Relaxed structures: Tl2CdGeS4

In Tl2CdGeS4, every Ge atom was replaced by Si, Ti or Pb. Each began in the structure of Tl2CdGeS4, and the atoms and the lattice relaxed within its symmetry.

Tl2CdGeS4 (I-42m), relaxed in r2SCAN (VASP):
{"group": "I-42m", "cell": {"a": 7.83, "c": 6.577}, "sites": [["Cd", "2a", 0, 0, 0], ["Ge", "2b", 0, 0, 0.5], ["S", "8i", 0.1586, 0.1586, 0.7111], ["Tl", "4c", 0, 0.5, 0]]}

Tl2CdGeS4 (I-42m), relaxed in PBEsol (VASP):
{"group": "I-42m", "cell": {"a": 7.68, "c": 6.497}, "sites": [["Cd", "2a", 0, 0, 0], ["Ge", "2b", 0, 0, 0.5], ["S", "8i", 0.1623, 0.1623, 0.7134], ["Tl", "4c", 0, 0.5, 0]]}

Tl2CdGeS4 (I-42m), relaxed in TM (VASP):
{"group": "I-42m", "cell": {"a": 7.681, "c": 6.517}, "sites": [["Cd", "2a", 0, 0, 0], ["Ge", "2b", 0, 0, 0.5], ["S", "8i", 0.1627, 0.1627, 0.712], ["Tl", "4c", 0, 0.5, 0]]}

Tl2CdSiS4 (I-42m), relaxed in PBEsol (VASP):
{"group": "I-42m", "cell": {"a": 7.676, "c": 6.415}, "sites": [["Cd", "2a", 0, 0, 0], ["S", "8i", 0.1578, 0.1578, 0.7035], ["Si", "2b", 0, 0, 0.5], ["Tl", "4c", 0, 0.5, 0]]}

Tl2CdTiS4 (I-42m), unstable to distortion according to a learned potential, relaxed in PBEsol (VASP):
{"group": "I-42m", "cell": {"a": 7.768, "c": 6.301}, "sites": [["Cd", "2a", 0, 0, 0], ["S", "8i", 0.1665, 0.1665, 0.7149], ["Ti", "2b", 0, 0, 0.5], ["Tl", "4c", 0, 0.5, 0]]}

Tl2CdTiS4 (I-42m), unstable to distortion according to a learned potential, relaxed in TM (VASP):
{"group": "I-42m", "cell": {"a": 7.771, "c": 6.364}, "sites": [["Cd", "2a", 0, 0, 0], ["S", "8i", 0.1672, 0.1672, 0.7152], ["Ti", "2b", 0, 0, 0.5], ["Tl", "4c", 0, 0.5, 0]]}

Tl2CdPbS4 (I-42m), relaxed in PBEsol (VASP):
{"group": "I-42m", "cell": {"a": 7.707, "c": 6.739}, "sites": [["Cd", "2a", 0, 0, 0], ["Pb", "2b", 0, 0, 0.5], ["S", "8i", 0.1754, 0.1754, 0.7443], ["Tl", "4c", 0, 0.5, 0]]}

Tl2CdPbS4 (I-42m), relaxed in TM (VASP):
{"group": "I-42m", "cell": {"a": 7.706, "c": 6.767}, "sites": [["Cd", "2a", 0, 0, 0], ["Pb", "2b", 0, 0, 0.5], ["S", "8i", 0.1766, 0.1766, 0.743], ["Tl", "4c", 0, 0.5, 0]]}

Tl2CdSiS4 (I-42m), held on the lattice of Tl2CdGeS4, relaxed in r2SCAN (VASP):
{"group": "I-42m", "cell": {"a": 7.83, "c": 6.577}, "sites": [["Cd", "2a", 0, 0, 0], ["S", "8i", 0.1533, 0.1533, 0.7009], ["Si", "2b", 0, 0, 0.5], ["Tl", "4c", 0, 0.5, 0]]}

Tl2CdSiS4 (I-42m), held on the lattice of Tl2CdGeS4, relaxed in PBEsol (VASP):
{"group": "I-42m", "cell": {"a": 7.68, "c": 6.497}, "sites": [["Cd", "2a", 0, 0, 0], ["S", "8i", 0.1569, 0.1569, 0.7033], ["Si", "2b", 0, 0, 0.5], ["Tl", "4c", 0, 0.5, 0]]}

Tl2CdSiS4 (I-42m), held on the lattice of Tl2CdGeS4, relaxed in TM (VASP):
{"group": "I-42m", "cell": {"a": 7.681, "c": 6.517}, "sites": [["Cd", "2a", 0, 0, 0], ["S", "8i", 0.157, 0.157, 0.7017], ["Si", "2b", 0, 0, 0.5], ["Tl", "4c", 0, 0.5, 0]]}
